Relaxed surfaces of Ti4Sc10N15 (C2/m)

Miller indices refer to the conventional cell with roughly a = 10.3 Å, b = 9.3 Å, c = 7.6 Å, beta = 119.5°. A slab's termination, or an adsorbate's site, needn't be the most stable one. Unless it was free, the lattice is the bulk crystal's, which may come from another functional.

A (101) slab (75 N, 50 Sc and 20 Ti atoms), relaxed in r2SCAN:
145
Lattice="9.3277 0 0 0 15.5934 0 0 0 23.9456" pbc="T T F"
N 4.664 10.765 7.45
Sc 0 3.157 7.528
Sc 3.043 6.192 7.53
Sc 6.285 6.192 7.53
Sc 0 9.252 7.536
N 1.609 1.564 7.568
N 4.664 1.559 7.595
N 7.719 1.564 7.568
N 1.766 4.451 7.572
N 4.664 4.549 7.568
N 7.562 4.451 7.572
N 4.664 7.881 7.6
N 1.614 10.837 7.597
N 7.713 10.837 7.597
Sc 3.139 12.393 7.646
Sc 6.189 12.393 7.646
Sc 0 12.454 7.597
N 1.552 13.988 7.628
N 4.664 13.966 7.584
N 7.775 13.988 7.628
Sc 0 15.57 7.561
Sc 3.104 15.569 7.587
Sc 6.223 15.569 7.587
Ti 3.106 3.084 7.745
Ti 6.221 3.084 7.745
N 1.726 7.917 7.7
N 7.602 7.917 7.7
Ti 3.185 9.369 7.797
Ti 6.143 9.369 7.797
Ti 1.511 7.73 9.621
Ti 7.816 7.73 9.621
N 0 15.492 9.649
N 0 3.105 9.745
N 3.111 3.088 9.706
N 6.217 3.088 9.706
Sc 1.524 4.694 9.718
Sc 7.803 4.694 9.718
N 3.055 6.248 9.699
N 6.273 6.248 9.699
N 0 9.235 9.696
N 3.008 9.235 9.71
N 6.319 9.235 9.71
N 0 12.533 9.744
Sc 1.52 1.513 9.822
Sc 4.664 1.527 9.801
Sc 7.808 1.513 9.822
Sc 4.664 4.675 9.764
N 0 6.312 9.846
Sc 4.664 7.783 9.774
Sc 1.574 10.894 9.763
Sc 7.753 10.894 9.763
N 2.986 12.562 9.829
N 6.341 12.562 9.829
Ti 1.519 14.046 9.812
Sc 4.664 13.97 9.762
Ti 7.809 14.046 9.812
N 3.054 15.54 9.766
N 6.273 15.54 9.766
Ti 3.138 12.439 11.831
Ti 6.189 12.439 11.831
N 4.664 4.573 11.881
Sc 3.111 9.371 11.925
Sc 6.217 9.371 11.925
N 1.617 10.95 11.946
N 7.711 10.95 11.946
N 1.688 13.901 11.893
N 7.639 13.901 11.893
Sc 3.051 0 11.973
Sc 6.276 0 11.973
N 4.664 1.651 11.995
Sc 0 3.071 11.986
N 1.617 4.643 12
N 7.711 4.643 12
Sc 3.111 6.223 12.02
Sc 6.217 6.223 12.02
Sc 0 6.284 11.992
N 1.567 7.797 11.973
N 4.664 7.797 11.973
N 7.761 7.797 11.973
Sc 0 9.309 11.954
Sc 0 12.522 11.959
N 4.664 13.942 11.951
N 1.688 1.693 12.052
N 7.639 1.693 12.052
Ti 3.138 3.155 12.115
Ti 6.189 3.155 12.115
N 4.664 11.021 12.064
Ti 1.519 1.548 14.134
Ti 7.809 1.548 14.134
N 2.986 3.031 14.116
N 6.341 3.031 14.116
N 0 9.281 14.1
Sc 1.52 14.08 14.124
Sc 4.664 14.066 14.145
Sc 7.808 14.08 14.124
N 3.054 0.053 14.179
N 6.273 0.053 14.179
Sc 4.664 1.623 14.184
N 0 3.061 14.201
Sc 1.574 4.699 14.183
Sc 7.753 4.699 14.183
N 0 6.359 14.25
N 3.008 6.358 14.236
N 6.319 6.358 14.236
Sc 4.664 7.81 14.172
N 3.055 9.346 14.246
N 6.273 9.346 14.246
Sc 1.524 10.899 14.228
Sc 4.664 10.919 14.181
Sc 7.803 10.899 14.228
N 0 12.488 14.201
N 3.111 12.506 14.24
N 6.217 12.506 14.24
N 0 0.102 14.297
Ti 1.511 7.863 14.324
Ti 7.816 7.863 14.324
Ti 3.185 6.225 16.149
Ti 6.143 6.225 16.149
N 1.726 7.676 16.246
N 7.602 7.676 16.246
Ti 3.106 12.509 16.2
Ti 6.221 12.509 16.2
N 1.552 1.605 16.318
N 7.775 1.605 16.318
Sc 0 3.139 16.349
Sc 3.139 3.201 16.3
Sc 6.189 3.201 16.3
N 1.614 4.756 16.349
N 7.713 4.756 16.349
N 4.664 7.712 16.346
Sc 0 0.023 16.385
Sc 3.104 0.025 16.359
Sc 6.223 0.025 16.359
N 4.664 1.627 16.362
Sc 0 6.342 16.41
Sc 3.043 9.401 16.416
Sc 6.285 9.401 16.416
N 4.664 11.045 16.378
N 1.766 11.143 16.374
N 7.562 11.143 16.374
Sc 0 12.436 16.418
N 1.609 14.03 16.378
N 4.664 14.034 16.351
N 7.719 14.03 16.378
N 4.664 4.828 16.496

A (33-2) slab (75 N, 50 Sc and 20 Ti atoms), relaxed in r2SCAN:
145
Lattice="6.98 0 0 0.1611 20.9141 0 0 0 24.0608" pbc="T T F"
N 4.25 5.692 7.395
Sc 4.892 0.649 7.632
N 2.787 1.368 7.604
N 5.597 2.8 7.636
Sc 2.205 6.272 7.646
N 5.565 9.622 7.642
Sc 3.572 10.483 7.613
Sc 0.802 15.951 7.624
N 1.462 18.124 7.619
N 4.414 19.484 7.626
Sc 2.219 20.178 7.65
Sc 0.705 2.064 7.666
Sc 3.525 3.518 7.679
N 1.453 4.192 7.74
Sc 6.251 4.915 7.664
N 2.891 8.319 7.659
Sc 0.664 9.051 7.665
N 4.532 12.527 7.703
N 6.833 13.923 7.693
N 3.078 15.403 7.687
N 5.774 16.809 7.673
Sc 3.675 17.395 7.65
N 7.124 20.839 7.679
N 6.921 6.965 7.76
Ti 4.882 7.598 7.833
N 1.338 11.052 7.796
Ti 6.458 12.038 7.792
Ti 4.852 14.497 7.811
Ti 6.439 18.774 7.769
Ti 1.496 11.189 9.74
N 6.442 18.856 9.651
N 4.943 0.639 9.812
Sc 2.778 1.369 9.827
N 0.673 2.006 9.789
Sc 5.575 2.832 9.804
N 3.413 3.421 9.842
Ti 1.505 4.28 9.772
N 6.494 4.883 9.802
N 1.941 6.242 9.792
Ti 6.965 6.879 9.798
N 4.979 7.687 9.756
Sc 2.803 8.313 9.819
N 0.727 9.031 9.816
Sc 5.64 9.746 9.822
N 3.483 10.468 9.775
N 6.415 11.845 9.766
Sc 4.2 12.509 9.843
N 4.944 14.594 9.791
Sc 2.864 15.271 9.834
N 0.802 16 9.812
N 2.169 20.189 9.847
Sc 0.135 13.92 9.863
Sc 5.707 16.739 9.898
N 3.632 17.418 9.902
Sc 1.51 18.103 9.871
Sc 4.348 19.481 9.87
Ti 7.125 20.879 9.89
N 2.15 13.142 10.063
N 0.044 0.023 11.918
N 1.473 4.159 11.941
N 1.464 11.185 11.891
Sc 4.855 0.619 11.998
N 2.759 1.307 12.005
Sc 0.722 2.076 11.978
N 5.522 2.802 11.986
Ti 3.536 3.603 11.971
Sc 6.268 4.863 11.961
Sc 2.14 6.24 11.986
N 6.987 6.927 11.973
Sc 4.906 7.58 12.012
N 2.823 8.329 12.03
Sc 0.74 9.078 12.049
Ti 3.634 17.443 12.035
N 1.693 18.101 12.032
N 4.114 19.471 12.029
Ti 2.173 20.129 12.026
N 5.639 9.731 12.087
Sc 3.506 10.418 12.075
Sc 6.358 11.795 12.099
N 4.173 12.499 12.12
Ti 2.11 13.055 12.09
N 0.124 13.856 12.075
Sc 4.924 14.582 12.083
N 2.888 15.351 12.056
Sc 0.791 16.039 12.062
N 5.603 16.635 12.143
N 4.182 5.473 12.17
N 3.496 3.516 13.998
N 4.844 0.658 14.249
Sc 2.782 1.387 14.227
Sc 5.511 2.738 14.198
Sc 1.446 4.149 14.218
Sc 6.986 6.912 14.239
N 4.919 7.627 14.244
Sc 2.843 8.345 14.242
N 2.233 13.237 14.219
Sc 2.868 15.289 14.234
N 0.703 16.019 14.249
Ti 5.662 16.693 14.171
N 3.638 17.383 14.213
Sc 1.459 18.091 14.191
Sc 4.297 19.469 14.19
N 2.175 20.154 14.159
Sc 7.08 20.833 14.163
N 0.702 2.064 14.27
N 6.211 4.813 14.295
Ti 4.15 5.469 14.321
N 2.163 6.19 14.286
N 0.667 8.971 14.305
Ti 5.661 9.779 14.262
N 3.705 10.416 14.269
N 6.133 11.775 14.259
Ti 4.141 12.378 14.289
Sc 7.051 13.826 14.256
N 4.973 14.652 14.272
N 6.345 18.717 14.409
Ti 0.794 2.161 16.25
Ti 0.764 9.06 16.228
Ti 6.168 4.62 16.269
N 4.308 5.606 16.265
N 5.705 9.692 16.301
N 4.193 12.466 16.321
Ti 6.348 18.798 16.292
Sc 4.844 0.707 16.437
N 2.568 1.255 16.373
N 5.793 2.735 16.368
N 1.114 4.131 16.358
Sc 2.074 6.175 16.448
N 0.081 7.036 16.419
Sc 4.982 7.607 16.396
N 2.755 8.339 16.402
Sc 3.441 10.386 16.415
Sc 6.375 11.743 16.397
Sc 2.121 13.14 16.382
N 7.029 13.858 16.424
Sc 4.941 14.594 16.395
Sc 0.754 16.009 16.429
N 5.663 16.734 16.382
Sc 3.588 17.395 16.411
N 1.393 18.088 16.435
N 4.345 19.448 16.442
Sc 2.132 20.178 16.41
N 7.014 20.763 16.387
N 2.859 15.29 16.457
N 1.396 10.966 16.666

A (22-1) slab (45 N, 30 Sc and 12 Ti atoms), relaxed in r2SCAN:
87
Lattice="6.98 0 0 2.1849 13.4153 0 0 0 24.9655" pbc="T T F"
N 7.415 6.168 7.387
Sc 6.284 4.425 7.741
Ti 2.092 5.428 7.708
N 4.114 4.991 7.782
N 1.444 3.639 7.972
Sc 3.525 2.954 8.136
N 5.684 2.305 8.2
N 2.233 13.134 8.429
N 2.715 1.006 8.516
Ti 0.675 1.598 8.521
Sc 4.962 0.304 8.569
Sc 4.247 12.416 8.803
N 6.404 11.732 8.976
N 3.569 10.359 9.107
Sc 8.479 11.095 9.062
Sc 5.67 9.678 9.236
Sc 7.061 6.939 9.295
N 7.764 9.011 9.294
Sc 2.869 8.355 9.396
N 4.918 7.561 9.542
N 2.199 6.143 9.576
Ti 4.312 5.654 9.672
N 6.243 4.854 9.862
Sc 1.42 4.088 10.145
N 3.486 3.32 10.223
Sc 5.578 2.693 10.344
N 0.76 2.064 10.382
Ti 2.774 1.299 10.604
N 4.715 0.65 10.68
N 4.46 12.739 10.927
Ti 6.425 12.139 11.018
N 8.381 11.334 11.233
N 5.638 9.956 11.325
Sc 3.559 10.733 11.259
N 2.896 8.569 11.537
Sc 7.706 9.272 11.463
Ti 4.938 7.84 11.728
N 4.247 5.916 11.756
N 6.942 7.246 11.841
Sc 2.164 6.539 11.892
Sc 6.267 5.208 12.09
Sc 3.532 3.856 12.346
N 1.434 4.504 12.277
N 5.594 3.1 12.483
Sc 0.676 2.344 12.62
N 2.775 1.696 12.689
Sc 4.922 0.992 12.875
N 6.431 12.37 13.124
Sc 4.23 13.077 13.074
N 6.941 0.285 13.21
Ti 8.435 11.775 13.237
N 3.498 11.046 13.429
Sc 5.667 10.343 13.502
N 7.736 9.659 13.64
N 4.993 8.281 13.732
Sc 2.835 8.882 13.707
Ti 6.949 7.477 13.948
N 1.933 6.876 14.038
N 6.474 5.55 14.286
Ti 1.435 4.902 14.362
Sc 5.611 3.507 14.622
N 3.449 4.137 14.584
N 0.723 2.88 14.743
Sc 2.789 2.112 14.821
N 4.946 1.347 15.103
Ti 6.877 0.546 15.294
N 2.01 0.057 15.389
N 8.455 12.055 15.423
Sc 3.525 11.26 15.57
Sc 7.704 9.938 15.73
N 5.61 10.604 15.672
Sc 6.313 12.676 15.67
Sc 4.895 8.521 15.903
N 2.825 9.257 15.859
N 6.97 7.884 15.989
Sc 2.147 7.199 16.162
Ti 3.534 4.602 16.445
N 1.494 5.194 16.449
Sc 6.226 5.896 16.397
N 4.161 6.481 16.537
Sc 0.684 3.246 16.83
N 5.504 3.895 16.766
N 2.764 2.561 16.993
N 7.075 1.21 17.184
Sc 4.905 1.775 17.225
Ti 2.117 0.772 17.258
N 3.774 0.033 17.578
